Relaxed structures from a DFT study of these cases:
- bis(cyclopentadienyl)dihydridomolybdenum adsorbed on a full inhibitor layer of acetylacetone (enol) (bound by Hacac → C5H7O2* + ½ H2; 3.3 per nm²) on bare Mo(110)
- the reaction MoCp2H2 → C10H11Mo* + H* (by C-H scission; MoCp2H2 = bis(cyclopentadienyl)dihydridomolybdenum) at a full inhibitor layer of acetylacetone (enol) (bound by Hacac → C5H7O2* + ½ H2; 3.3 per nm²) on bare Mo(110)
- the reaction MoCp2H2 → MoH(C5H5)2* + H* (MoCp2H2 = bis(cyclopentadienyl)dihydridomolybdenum) at a full inhibitor layer of acetylacetone (enol) (bound by Hacac → C5H7O2* + ½ H2; 3.3 per nm²) on bare Mo(110)
- the reaction [C5H7O2]* + MoCp2H2 → H* + [C5H7O2]MoH(C5H5)2* (MoCp2H2 = bis(cyclopentadienyl)dihydridomolybdenum) at a full inhibitor layer of acetylacetone (enol) (bound by Hacac → C5H7O2* + ½ H2; 3.3 per nm²) on bare Mo(110)
- bis(cyclopentadienyl)dihydridomolybdenum adsorbed on a full inhibitor layer of acetylacetone (enol) (bound by Hacac → C5H7O2* + ½ H2; 3.3 per nm²), less one molecule per cell, on bare Mo(110)
- the reaction MoCp2H2 → C10H11Mo* + H* (by C-H scission; MoCp2H2 = bis(cyclopentadienyl)dihydridomolybdenum) at a full inhibitor layer of acetylacetone (enol) (bound by Hacac → C5H7O2* + ½ H2; 3.3 per nm²), less one molecule per cell, on bare Mo(110)
- the reaction [C5H7O2]* + MoCp2H2 → H* + [C5H7O2]MoH(C5H5)2* (MoCp2H2 = bis(cyclopentadienyl)dihydridomolybdenum) at a full inhibitor layer of acetylacetone (enol) (bound by Hacac → C5H7O2* + ½ H2; 3.3 per nm²), less one molecule per cell, on bare Mo(110)

They can include metastable forms and reference structures, such as a clean host or a free molecule. Learned potentials proposed many of the starting structures, and made any amorphous part.

A slab (C35H47Mo89O10), relaxed in r2SCAN+rVV10 with the first 44 atoms held:
181
Lattice="12.9631 0 0 -6.1003 11.8623 0 0 0 30" pbc="T T F"
Mo 6.482 0 6
Mo 9.15 0.539 6
Mo 11.819 1.078 6
Mo 1.525 1.618 6
Mo 4.194 2.157 6
Mo 6.863 2.696 6
Mo 9.532 3.235 6
Mo -0.762 3.774 6
Mo 1.906 4.314 6
Mo 4.575 4.853 6
Mo 7.244 5.392 6
Mo -3.05 5.931 6
Mo -0.381 6.47 6
Mo 2.288 7.01 6
Mo 4.957 7.549 6
Mo 7.625 8.088 6
Mo -2.669 8.627 6
Mo 0 9.166 6
Mo 2.669 9.706 6
Mo 5.338 10.245 6
Mo -4.957 10.784 6
Mo -2.288 11.323 6
Mo 0 0 8.223
Mo 2.669 0.539 8.223
Mo 5.338 1.078 8.223
Mo 8.007 1.618 8.223
Mo 10.676 2.157 8.223
Mo 0.381 2.696 8.223
Mo 3.05 3.235 8.223
Mo 5.719 3.774 8.223
Mo 8.388 4.314 8.223
Mo -1.906 4.853 8.223
Mo 0.763 5.392 8.223
Mo 3.431 5.931 8.223
Mo 6.1 6.47 8.223
Mo 8.769 7.01 8.223
Mo -1.525 7.549 8.223
Mo 1.144 8.088 8.223
Mo 3.813 8.627 8.223
Mo 6.482 9.166 8.223
Mo -3.813 9.706 8.223
Mo -1.144 10.245 8.223
Mo 1.525 10.784 8.223
Mo 4.194 11.323 8.223
Mo 9.147 0.517 10.415
Mo 11.808 1.068 10.423
Mo 6.868 2.676 10.412
Mo 9.524 3.275 10.443
Mo -0.751 3.769 10.434
Mo 1.896 4.331 10.377
Mo 7.255 5.388 10.445
Mo 7.655 8.075 10.389
Mo -2.69 8.658 10.408
Mo 1.543 1.6 10.465
Mo 4.208 2.144 10.5
Mo 4.585 4.854 10.508
Mo -3.03 5.95 10.476
Mo -0.381 6.49 10.483
Mo 2.283 7.03 10.515
Mo 4.961 7.543 10.455
Mo -0.009 9.176 10.494
Mo 2.671 9.697 10.518
Mo 5.356 10.232 10.456
Mo -4.957 10.797 10.507
Mo -2.293 11.318 10.452
Mo 0.389 11.849 10.47
Mo 12.882 0.1 12.611
Mo 5.251 1.108 12.603
Mo 8.045 1.632 12.621
Mo 10.686 2.138 12.562
Mo 0.396 2.791 12.569
Mo 2.907 3.242 12.641
Mo 8.379 4.3 12.616
Mo 0.772 5.431 12.65
Mo 3.526 5.829 12.622
Mo 6.167 6.541 12.643
Mo 8.826 6.943 12.607
Mo -1.585 7.694 12.632
Mo 6.476 9.052 12.587
Mo 1.492 10.839 12.634
Mo 5.909 3.759 12.734
Mo 1.15 8.049 12.736
Mo 3.821 8.668 12.67
Mo -3.834 9.774 12.661
Mo -1.156 10.282 12.654
Mo 4.177 11.315 12.665
Mo 2.583 0.569 12.774
Mo -1.685 4.848 12.765
O 8.771 0.052 14.144
O 9.689 5.465 14.091
O 5.218 2.423 14.244
O -1.39 3.184 14.158
O 4.877 6.369 14.245
O 5.637 11.243 14.216
O 1.228 0.332 14.337
O 0.83 6.524 14.342
O 0.3 10.127 14.32
O 2.568 8.501 14.413
C 7.561 9.792 14.417
C 9.287 2.403 14.544
C 3.785 4.29 14.505
C 5.133 4.984 14.515
C 6.052 9.96 14.548
C 3.904 2.825 14.589
C -0.457 5.936 14.603
C -2.896 6.765 14.564
C 8.352 1.282 14.707
C 10.729 2.183 14.692
C -1.46 7.03 14.687
C -4.489 10.923 14.739
H 8.864 3.339 14.938
H 7.843 8.938 15.021
H 3.044 4.715 15.194
H 8.148 7.098 15.506
H -1.233 7.765 15.465
H 6.546 0.61 15.632
C 0.247 9.832 15.591
H -1.85 9.941 15.625
H 3.656 1.071 15.726
C 9.216 7.16 15.738
C 2.301 8.426 15.687
H -0.625 1.26 15.757
C 3.426 2.129 15.823
H 0.383 4.284 15.752
C 5.902 4.859 15.815
H 6.849 5.399 15.761
C 7.457 1.145 15.889
C 11.289 1.517 15.902
C -0.342 5.095 15.861
C 5.47 9.508 15.854
H 4.393 9.685 15.867
H 2.351 2.237 15.966
H 6.114 3.813 16.032
H 3.977 7.149 16.025
H 5.656 8.447 16.012
H 10.733 0.61 16.135
H -1.308 4.658 16.114
H -3.504 8.173 16.052
C -4.121 10.935 16.21
H 7.18 2.132 16.255
C 1.222 9.1 16.251
C -1.012 10.232 16.267
H -1.064 11.322 16.363
C 3.087 7.486 16.543
H -3.281 11.571 16.458
H 5.308 5.274 16.643
H 9.42 6.496 16.587
H -3.922 9.936 16.588
H 7.975 0.613 16.698
H 3.952 2.514 16.709
H -0.029 5.752 16.685
H 2.459 6.608 16.74
H 5.91 10.072 16.686
H -4.994 11.326 16.748
H 11.2 2.204 16.755
H 8.739 4.272 16.915
H 1.053 8.928 17.307
H -1.124 9.782 17.253
H 6.927 7.175 17.448
H 3.347 7.935 17.504
C 8.826 4.083 17.973
H -1.982 4.49 18.382
C 7.025 7.122 18.519
H 6.768 3.434 18.571
C 10.019 4.165 18.745
C 7.79 3.631 18.854
H -3.214 6.499 18.974
H -4.375 8.647 18.957
H 5.515 5.578 19.107
C 7.884 7.916 19.322
C 6.281 6.277 19.404
Mo 8.422 5.651 19.572
C 9.728 3.777 20.074
C 8.349 3.448 20.161
C 6.696 6.546 20.748
C 7.688 7.565 20.679
H 10.431 3.757 20.89
H 9.373 5.939 20.929
H 7.839 3.085 21.038
H 8.214 7.987 21.519
H 6.297 6.109 21.649

A slab (C35H47Mo89O10), relaxed in r2SCAN+rVV10 with the first 44 atoms held:
181
Lattice="12.9631 0 0 -6.1003 11.8623 0 0 0 30" pbc="T T F"
Mo 6.482 0 6
Mo 9.15 0.539 6
Mo 11.819 1.078 6
Mo 1.525 1.618 6
Mo 4.194 2.157 6
Mo 6.863 2.696 6
Mo 9.532 3.235 6
Mo -0.762 3.774 6
Mo 1.906 4.314 6
Mo 4.575 4.853 6
Mo 7.244 5.392 6
Mo -3.05 5.931 6
Mo -0.381 6.47 6
Mo 2.288 7.01 6
Mo 4.957 7.549 6
Mo 7.625 8.088 6
Mo -2.669 8.627 6
Mo 0 9.166 6
Mo 2.669 9.706 6
Mo 5.338 10.245 6
Mo -4.957 10.784 6
Mo -2.288 11.323 6
Mo 0 0 8.223
Mo 2.669 0.539 8.223
Mo 5.338 1.078 8.223
Mo 8.007 1.618 8.223
Mo 10.676 2.157 8.223
Mo 0.381 2.696 8.223
Mo 3.05 3.235 8.223
Mo 5.719 3.774 8.223
Mo 8.388 4.314 8.223
Mo -1.906 4.853 8.223
Mo 0.763 5.392 8.223
Mo 3.431 5.931 8.223
Mo 6.1 6.47 8.223
Mo 8.769 7.01 8.223
Mo -1.525 7.549 8.223
Mo 1.144 8.088 8.223
Mo 3.813 8.627 8.223
Mo 6.482 9.166 8.223
Mo -3.813 9.706 8.223
Mo -1.144 10.245 8.223
Mo 1.525 10.784 8.223
Mo 4.194 11.323 8.223
Mo 9.147 0.517 10.415
Mo 11.808 1.068 10.423
Mo 6.868 2.676 10.412
Mo 9.524 3.274 10.443
Mo -0.751 3.769 10.434
Mo 1.896 4.331 10.377
Mo 7.255 5.388 10.445
Mo 7.655 8.075 10.388
Mo -2.689 8.657 10.409
Mo 1.543 1.6 10.465
Mo 4.209 2.144 10.501
Mo 4.585 4.853 10.508
Mo -3.031 5.95 10.475
Mo -0.381 6.49 10.483
Mo 2.284 7.03 10.516
Mo 4.961 7.543 10.454
Mo -0.009 9.176 10.495
Mo 2.67 9.696 10.519
Mo 5.356 10.232 10.457
Mo -4.957 10.797 10.507
Mo -2.293 11.318 10.452
Mo 0.389 11.848 10.47
Mo 12.884 0.1 12.611
Mo 5.251 1.105 12.605
Mo 8.044 1.63 12.621
Mo 10.685 2.137 12.561
Mo 0.395 2.79 12.569
Mo 2.906 3.242 12.641
Mo 8.379 4.299 12.616
Mo 3.527 5.828 12.622
Mo 6.169 6.543 12.641
Mo 8.826 6.942 12.608
Mo -1.586 7.691 12.632
Mo 6.477 9.052 12.587
Mo 1.493 10.84 12.632
Mo 5.909 3.758 12.735
Mo 0.773 5.432 12.651
Mo 1.146 8.05 12.739
Mo 3.819 8.667 12.67
Mo -3.833 9.773 12.66
Mo -1.156 10.284 12.656
Mo 4.178 11.316 12.666
Mo 2.584 0.57 12.773
Mo -1.685 4.848 12.765
O 8.772 0.049 14.146
O 9.687 5.463 14.09
O 5.215 2.425 14.244
O -1.39 3.183 14.157
O 4.881 6.367 14.242
O 5.64 11.239 14.215
O 1.232 0.328 14.337
O 0.826 6.525 14.343
O 0.309 10.104 14.312
O 2.576 8.493 14.414
C 7.564 9.789 14.417
C 9.287 2.401 14.544
C 3.784 4.291 14.505
C 5.133 4.981 14.514
C 6.056 9.957 14.549
C 3.901 2.826 14.59
C -0.46 5.934 14.603
C -2.9 6.762 14.569
C 8.353 1.28 14.707
C 10.73 2.182 14.691
C -1.464 7.027 14.688
C -4.485 10.919 14.738
H 8.864 3.337 14.936
H 7.847 8.934 15.02
H 3.044 4.716 15.196
H 8.147 7.092 15.518
H -1.235 7.761 15.467
H 6.557 0.59 15.634
C 0.256 9.822 15.588
H -1.843 9.887 15.64
H 3.648 1.073 15.728
C 9.215 7.151 15.746
C 2.309 8.419 15.689
H -0.624 1.257 15.754
C 3.424 2.132 15.825
H 0.383 4.283 15.751
C 5.901 4.856 15.814
H 6.851 5.392 15.76
C 7.458 1.145 15.888
C 11.29 1.516 15.901
C -0.342 5.093 15.861
C 5.476 9.507 15.858
H 4.399 9.68 15.87
H 2.349 2.244 15.969
H 6.109 3.81 16.034
H 3.988 7.146 16.03
H 5.667 8.448 16.019
H 10.734 0.609 16.134
H -1.308 4.656 16.116
H -3.503 8.162 16.066
H 7.16 2.132 16.237
C -4.112 10.931 16.207
C 1.23 9.095 16.252
C -1.004 10.229 16.257
H -1.083 11.32 16.293
C 3.095 7.48 16.546
H -3.265 11.558 16.451
H 5.308 5.275 16.641
H 9.421 6.482 16.591
H -3.922 9.93 16.587
H 7.981 0.634 16.707
H 3.953 2.516 16.709
H -0.027 5.751 16.684
H 2.47 6.601 16.742
H 5.915 10.077 16.687
H -4.979 11.332 16.748
H 11.203 2.203 16.754
H 8.736 4.259 16.909
H 1.062 8.928 17.309
H -1.095 9.829 17.266
H 6.914 7.161 17.485
H 3.352 7.929 17.508
C 8.818 4.054 17.965
H -1.994 4.466 18.393
H 6.761 3.382 18.541
C 7.003 7.08 18.555
C 10.007 4.13 18.744
C 7.78 3.581 18.832
H -3.244 6.46 18.999
H -4.411 8.602 19.049
H 5.496 5.513 19.09
C 6.254 6.209 19.411
C 7.849 7.858 19.387
Mo 8.398 5.592 19.585
C 8.334 3.379 20.139
C 9.711 3.717 20.065
C 7.638 7.474 20.733
C 6.653 6.448 20.766
H 10.41 3.688 20.884
H 9.343 5.865 20.949
H 7.821 3 21.007
H 8.152 7.879 21.589
H 6.248 5.986 21.651

A slab (C35H47Mo89O10), relaxed in r2SCAN+rVV10 with the first 44 atoms held:
181
Lattice="12.9631 0 0 -6.1003 11.8623 0 0 0 30" pbc="T T F"
Mo 6.482 0 6
Mo 9.15 0.539 6
Mo 11.819 1.078 6
Mo 1.525 1.618 6
Mo 4.194 2.157 6
Mo 6.863 2.696 6
Mo 9.532 3.235 6
Mo -0.762 3.774 6
Mo 1.906 4.314 6
Mo 4.575 4.853 6
Mo 7.244 5.392 6
Mo -3.05 5.931 6
Mo -0.381 6.47 6
Mo 2.288 7.01 6
Mo 4.957 7.549 6
Mo 7.625 8.088 6
Mo -2.669 8.627 6
Mo 0 9.166 6
Mo 2.669 9.706 6
Mo 5.338 10.245 6
Mo -4.957 10.784 6
Mo -2.288 11.323 6
Mo 0 0 8.223
Mo 2.669 0.539 8.223
Mo 5.338 1.078 8.223
Mo 8.007 1.618 8.223
Mo 10.676 2.157 8.223
Mo 0.381 2.696 8.223
Mo 3.05 3.235 8.223
Mo 5.719 3.774 8.223
Mo 8.388 4.314 8.223
Mo -1.906 4.853 8.223
Mo 0.763 5.392 8.223
Mo 3.431 5.931 8.223
Mo 6.1 6.47 8.223
Mo 8.769 7.01 8.223
Mo -1.525 7.549 8.223
Mo 1.144 8.088 8.223
Mo 3.813 8.627 8.223
Mo 6.482 9.166 8.223
Mo -3.813 9.706 8.223
Mo -1.144 10.245 8.223
Mo 1.525 10.784 8.223
Mo 4.194 11.323 8.223
Mo 1.894 4.324 10.342
Mo 9.139 0.522 10.441
Mo 11.799 1.059 10.415
Mo 1.523 1.586 10.427
Mo 6.87 2.701 10.435
Mo 9.499 3.288 10.435
Mo -0.786 3.756 10.425
Mo -0.388 6.476 10.431
Mo 7.658 8.057 10.405
Mo -2.665 8.645 10.439
Mo 4.21 2.144 10.468
Mo 4.575 4.846 10.495
Mo 7.231 5.382 10.501
Mo -3.049 5.939 10.509
Mo 2.298 7.031 10.5
Mo 4.948 7.53 10.465
Mo 0.031 9.224 10.485
Mo 2.688 9.719 10.521
Mo 5.359 10.223 10.452
Mo -4.952 10.777 10.5
Mo -2.291 11.311 10.454
Mo 0.391 11.858 10.466
Mo 2.866 3.177 12.536
Mo 0.716 5.367 12.511
Mo 12.919 0.077 12.599
Mo 5.217 1.076 12.571
Mo 8.057 1.623 12.583
Mo 10.679 2.15 12.553
Mo 0.342 2.762 12.57
Mo 6.109 6.533 12.646
Mo 8.757 6.974 12.616
Mo -1.406 7.642 12.589
Mo 6.474 9.041 12.596
Mo 2.582 0.583 12.715
Mo -1.913 4.82 12.701
Mo 3.453 5.78 12.683
Mo 1.193 8.084 12.657
Mo 3.869 8.683 12.657
Mo -3.829 9.75 12.651
Mo -1.113 10.29 12.659
Mo 4.155 11.356 12.688
Mo 5.778 3.756 12.823
Mo 1.571 10.84 12.814
Mo 8.284 4.371 12.891
H 7.237 3.107 13.779
O 1.68 6.345 14.05
O -2.482 6.541 14.023
O -1.37 3.142 14.161
O 5.696 11.148 14.152
O 1.28 0.185 14.305
O 5.066 2.302 14.27
O 4.814 6.204 14.261
O 2.483 8.821 14.323
C 3.571 4.134 14.41
C 7.583 9.668 14.434
O 2.865 11.557 14.414
C 3.729 2.663 14.52
O 0.172 10.374 14.501
C 9.407 2.115 14.597
C 4.916 4.812 14.619
C 0.406 5.94 14.584
C 6.073 9.879 14.574
C 8.504 0.986 14.69
C 10.859 2 14.659
C -0.333 7.211 14.726
C -1.712 7.417 14.745
C -4.478 10.788 14.772
H 8.961 3.002 15.03
H 7.822 8.8 15.047
H 2.79 4.514 15.069
C 8.667 5.179 15.177
H 0.184 7.958 15.32
H -2.044 9.453 15.263
H 6.53 0.608 15.441
H -3.43 8.394 15.42
H 0.928 4.079 15.56
C -2.362 8.459 15.566
C 2.369 8.755 15.631
H 3.336 0.926 15.673
C 7.451 1.081 15.741
H -0.399 1.153 15.659
C 3.174 1.995 15.741
H 10.598 4.181 15.691
H 7.099 6.694 15.658
C 11.516 1.387 15.848
H 2.102 2.159 15.838
C 0.466 5.039 15.788
H 4.027 7.405 15.795
C 0.367 10.233 15.782
H 7.221 2.129 15.92
C 9.863 4.92 15.944
C 8.039 6.228 15.923
C 5.561 9.605 15.957
H 4.495 9.825 16.014
H 10.991 0.48 16.141
C 5.223 4.677 16.078
H -0.548 4.837 16.124
C -4.12 10.835 16.248
H -1.265 11.529 16.216
H 5.423 3.638 16.327
H 5.745 8.574 16.254
C 1.431 9.51 16.315
H 6.079 5.252 16.393
C 3.17 7.738 16.371
H 2.536 6.857 16.522
H -3.112 11.162 16.471
H 3.681 2.366 16.641
H 7.625 3.506 16.642
H 1.003 5.512 16.622
H -2.148 8.318 16.627
H 7.821 0.659 16.685
H 11.443 2.106 16.675
H 4.345 5.008 16.653
H -4.264 9.865 16.719
H 6.07 10.268 16.667
C -0.602 10.85 16.745
H -4.805 11.545 16.726
C -2.907 5.86 17.006
C 8.867 6.657 17.023
H -1.194 10.098 17.268
H 3.474 8.102 17.353
H 1.451 9.427 17.396
H -0.056 11.419 17.5
H 9.476 3.372 17.58
Mo 8.358 4.621 17.624
H -2.021 5.977 17.612
H 8.661 7.494 17.674
H 6.138 2.684 18.499
H 5.595 5.302 18.718
C 6.789 3.433 18.924
C 6.508 4.816 19.022
C 8.085 3.201 19.444
H 8.58 2.246 19.498
C 7.647 5.447 19.611
H 7.733 6.496 19.843
C 8.633 4.447 19.876
H 9.586 4.588 20.358

A slab (C35H47Mo89O10), relaxed in r2SCAN+rVV10 with the first 44 atoms held:
181
Lattice="12.9631 0 0 -6.1003 11.8623 0 0 0 30" pbc="T T F"
Mo 6.482 0 6
Mo 9.15 0.539 6
Mo 11.819 1.078 6
Mo 1.525 1.618 6
Mo 4.194 2.157 6
Mo 6.863 2.696 6
Mo 9.532 3.235 6
Mo -0.762 3.774 6
Mo 1.906 4.314 6
Mo 4.575 4.853 6
Mo 7.244 5.392 6
Mo -3.05 5.931 6
Mo -0.381 6.47 6
Mo 2.288 7.01 6
Mo 4.957 7.549 6
Mo 7.625 8.088 6
Mo -2.669 8.627 6
Mo 0 9.166 6
Mo 2.669 9.706 6
Mo 5.338 10.245 6
Mo -4.957 10.784 6
Mo -2.288 11.323 6
Mo 0 0 8.223
Mo 2.669 0.539 8.223
Mo 5.338 1.078 8.223
Mo 8.007 1.618 8.223
Mo 10.676 2.157 8.223
Mo 0.381 2.696 8.223
Mo 3.05 3.235 8.223
Mo 5.719 3.774 8.223
Mo 8.388 4.314 8.223
Mo -1.906 4.853 8.223
Mo 0.763 5.392 8.223
Mo 3.431 5.931 8.223
Mo 6.1 6.47 8.223
Mo 8.769 7.01 8.223
Mo -1.525 7.549 8.223
Mo 1.144 8.088 8.223
Mo 3.813 8.627 8.223
Mo 6.482 9.166 8.223
Mo -3.813 9.706 8.223
Mo -1.144 10.245 8.223
Mo 1.525 10.784 8.223
Mo 4.194 11.323 8.223
Mo 9.144 0.521 10.419
Mo 11.806 1.064 10.423
Mo 6.87 2.665 10.424
Mo 9.523 3.277 10.446
Mo -0.752 3.769 10.435
Mo 1.89 4.33 10.378
Mo 7.656 8.079 10.376
Mo -2.687 8.656 10.408
Mo -2.296 11.317 10.449
Mo 1.542 1.598 10.457
Mo 4.211 2.145 10.497
Mo 4.57 4.851 10.495
Mo 7.253 5.38 10.458
Mo -3.029 5.953 10.465
Mo -0.376 6.49 10.487
Mo 2.284 7.026 10.518
Mo 4.956 7.538 10.451
Mo -0.009 9.18 10.494
Mo 2.671 9.697 10.526
Mo 5.355 10.23 10.46
Mo -4.959 10.797 10.506
Mo 0.392 11.852 10.474
Mo 12.897 0.089 12.615
Mo 5.234 1.083 12.603
Mo 10.684 2.124 12.576
Mo 0.379 2.783 12.57
Mo 2.888 3.236 12.628
Mo 8.353 4.347 12.575
Mo 3.535 5.803 12.62
Mo 6.159 6.551 12.624
Mo 8.81 6.95 12.606
Mo -1.589 7.683 12.62
Mo 6.487 9.029 12.584
Mo 1.5 10.849 12.632
Mo 8.107 1.599 12.687
Mo 0.769 5.451 12.661
Mo 3.813 8.651 12.675
Mo -3.815 9.763 12.655
Mo -1.157 10.278 12.656
Mo 4.18 11.31 12.669
Mo 2.585 0.576 12.755
Mo 5.846 3.734 12.761
Mo -1.691 4.836 12.756
Mo 1.118 8.067 12.76
H 7.35 3.303 13.765
O 9.656 5.444 14.038
O -1.322 3.145 14.135
O 4.906 6.3 14.234
O 5.669 11.16 14.188
O 2.705 11.847 14.208
O 1.274 0.251 14.332
O 5.108 2.374 14.253
O 0.777 6.553 14.345
O 0.372 9.946 14.256
O 2.629 8.417 14.423
C 7.594 9.718 14.418
C 3.731 4.271 14.518
C 5.102 4.912 14.543
C 3.808 2.803 14.605
C -0.491 5.92 14.607
C -2.954 6.683 14.621
C 6.091 9.888 14.558
C 10.887 2.075 14.703
C 9.446 2.28 14.703
C -1.532 6.982 14.696
C -4.441 10.837 14.724
C 8.488 1.204 14.811
H 7.884 8.858 15.012
H 9.088 3.228 15.117
H 2.988 4.712 15.195
H -1.305 7.744 15.448
H 6.532 0.709 15.519
H 8.063 7.03 15.505
C 0.331 9.769 15.563
H -0.363 1.191 15.653
H 0.401 4.281 15.726
C 2.364 8.356 15.697
H -1.763 9.818 15.664
H 3.494 1.067 15.761
C 3.308 2.132 15.844
C 5.85 4.769 15.849
H 6.856 5.187 15.792
C 9.119 6.973 15.789
C 7.464 1.129 15.89
C 11.564 1.446 15.872
C -0.338 5.076 15.856
C 5.517 9.465 15.877
H 4.437 9.617 15.887
H 2.237 2.282 15.984
H 5.949 3.72 16.12
H -1.291 4.633 16.148
H 4.042 7.091 16.059
H 5.733 8.415 16.073
H -1.01 11.337 16.079
H 11.032 0.547 16.181
C -0.913 10.254 16.201
C -4.032 10.827 16.181
H 7.263 2.126 16.28
H -3.546 7.889 16.297
C 1.292 9.057 16.25
H -3.166 11.432 16.414
H 9.223 6.105 16.472
H -3.85 9.815 16.535
C 3.135 7.411 16.558
H 7.834 0.502 16.711
H 11.527 2.167 16.698
H 3.846 2.51 16.724
H 5.298 5.274 16.653
H -0.009 5.736 16.671
H 2.512 6.524 16.729
H 5.946 10.068 16.687
H -4.875 11.235 16.754
H 1.131 8.932 17.314
H -0.972 10.001 17.258
H 3.365 7.849 17.531
H 6.959 6.695 17.631
C 9.629 4.291 17.697
H 8.884 2.194 17.916
C 9.408 3.033 18.347
H -2.233 6.06 18.538
C -2.598 5.05 18.68
C 7.063 6.501 18.685
H 7.197 3.606 18.832
H 5.313 5.195 19.132
H 8.921 7.61 19.238
Mo 8.309 4.709 19.456
C 6.192 5.712 19.481
C 8.105 6.972 19.537
C 9.928 3.039 19.674
C 10.528 4.305 19.896
H 9.868 2.239 20.398
H 7.898 3.643 20.696
H -1.943 4.615 20.807
C 6.677 5.712 20.814
C 7.867 6.484 20.86
H 6.232 5.19 21.645
H 8.46 6.685 21.737

A slab (C25H35Mo88O10), relaxed in r2SCAN+rVV10 with the first 44 atoms held:
158
Lattice="12.9631 0 0 -6.1003 11.8623 0 0 0 25" pbc="T T F"
Mo 6.482 0 6
Mo 9.15 0.539 6
Mo 11.819 1.078 6
Mo 1.525 1.618 6
Mo 4.194 2.157 6
Mo 6.863 2.696 6
Mo 9.532 3.235 6
Mo -0.762 3.774 6
Mo 1.906 4.314 6
Mo 4.575 4.853 6
Mo 7.244 5.392 6
Mo -3.05 5.931 6
Mo -0.381 6.47 6
Mo 2.288 7.01 6
Mo 4.957 7.549 6
Mo 7.625 8.088 6
Mo -2.669 8.627 6
Mo 0 9.166 6
Mo 2.669 9.706 6
Mo 5.338 10.245 6
Mo -4.957 10.784 6
Mo -2.288 11.323 6
Mo 0 0 8.223
Mo 2.669 0.539 8.223
Mo 5.338 1.078 8.223
Mo 8.007 1.618 8.223
Mo 10.676 2.157 8.223
Mo 0.381 2.696 8.223
Mo 3.05 3.235 8.223
Mo 5.719 3.774 8.223
Mo 8.388 4.314 8.223
Mo -1.906 4.853 8.223
Mo 0.763 5.392 8.223
Mo 3.431 5.931 8.223
Mo 6.1 6.47 8.223
Mo 8.769 7.01 8.223
Mo -1.525 7.549 8.223
Mo 1.144 8.088 8.223
Mo 3.813 8.627 8.223
Mo 6.482 9.166 8.223
Mo -3.813 9.706 8.223
Mo -1.144 10.245 8.223
Mo 1.525 10.784 8.223
Mo 4.194 11.323 8.223
Mo 9.147 0.518 10.415
Mo 11.808 1.067 10.423
Mo 6.868 2.676 10.413
Mo 9.523 3.274 10.442
Mo -0.751 3.769 10.435
Mo 1.895 4.33 10.377
Mo 7.256 5.388 10.446
Mo 7.654 8.075 10.388
Mo -2.689 8.657 10.408
Mo 1.543 1.6 10.465
Mo 4.209 2.144 10.5
Mo 4.585 4.854 10.508
Mo -3.03 5.949 10.475
Mo -0.381 6.49 10.484
Mo 2.283 7.029 10.514
Mo 4.962 7.542 10.455
Mo -0.009 9.177 10.495
Mo 2.671 9.697 10.519
Mo 5.356 10.232 10.458
Mo -4.957 10.797 10.507
Mo -2.293 11.318 10.451
Mo 0.39 11.85 10.471
Mo 12.885 0.095 12.612
Mo 5.251 1.106 12.605
Mo 8.047 1.633 12.628
Mo 10.687 2.134 12.561
Mo 0.394 2.789 12.569
Mo 2.904 3.243 12.639
Mo 8.376 4.299 12.614
Mo 3.524 5.827 12.62
Mo 6.169 6.541 12.645
Mo 8.829 6.94 12.612
Mo -1.586 7.693 12.633
Mo 6.48 9.048 12.589
Mo 1.495 10.843 12.63
Mo 5.908 3.759 12.735
Mo 0.772 5.433 12.652
Mo 1.142 8.052 12.737
Mo 3.817 8.664 12.668
Mo -3.827 9.771 12.656
Mo -1.155 10.286 12.654
Mo 4.179 11.316 12.667
Mo 2.584 0.57 12.771
Mo -1.687 4.849 12.764
O 8.773 0.05 14.149
O 9.679 5.461 14.081
O 5.212 2.426 14.244
O -1.385 3.18 14.154
O 4.87 6.371 14.24
O 5.647 11.214 14.213
O 1.235 0.318 14.336
O 0.815 6.531 14.34
O 0.314 10.1 14.304
O 2.574 8.491 14.409
C 7.581 9.776 14.416
C 3.781 4.293 14.504
C 5.128 4.987 14.515
C 9.294 2.398 14.562
C 3.899 2.828 14.588
C -0.469 5.933 14.603
C -2.918 6.752 14.582
C 6.073 9.935 14.556
C 8.359 1.279 14.716
C 10.738 2.171 14.686
C -1.478 7.021 14.69
C -4.474 10.911 14.735
H 8.884 3.332 14.974
H 7.874 8.921 15.014
H 3.039 4.716 15.192
H -1.247 7.758 15.466
H 6.54 0.622 15.627
H 8.137 7.065 15.578
C 0.264 9.83 15.583
H 3.629 1.073 15.718
H -0.605 1.243 15.734
H 0.385 4.281 15.741
C 2.31 8.42 15.685
H -1.834 9.869 15.651
C 3.415 2.133 15.82
C 5.897 4.861 15.815
H 6.858 5.374 15.751
C 9.209 7.099 15.787
C 7.457 1.142 15.892
C 11.31 1.503 15.89
C -0.336 5.093 15.861
C 5.505 9.496 15.873
H 4.423 9.629 15.881
H 2.341 2.254 15.963
H 6.083 3.814 16.044
H 4.007 7.175 16.042
H 10.755 0.597 16.128
H -1.297 4.658 16.137
H 5.74 8.45 16.068
H -3.489 8.087 16.156
C 1.236 9.104 16.249
C -0.995 10.244 16.248
C -4.097 10.921 16.203
H -1.089 11.335 16.243
H 7.187 2.129 16.267
H -3.249 11.547 16.448
C 3.088 7.47 16.535
H 5.317 5.299 16.64
H 9.425 6.373 16.581
H -3.907 9.919 16.58
H 7.963 0.591 16.695
H 11.237 2.191 16.744
H 3.946 2.509 16.706
H -0.004 5.751 16.676
H 2.48 6.569 16.673
H 5.921 10.109 16.684
H -4.962 11.322 16.746
H 1.072 8.944 17.307
H -1.073 9.881 17.272
H 3.295 7.89 17.521
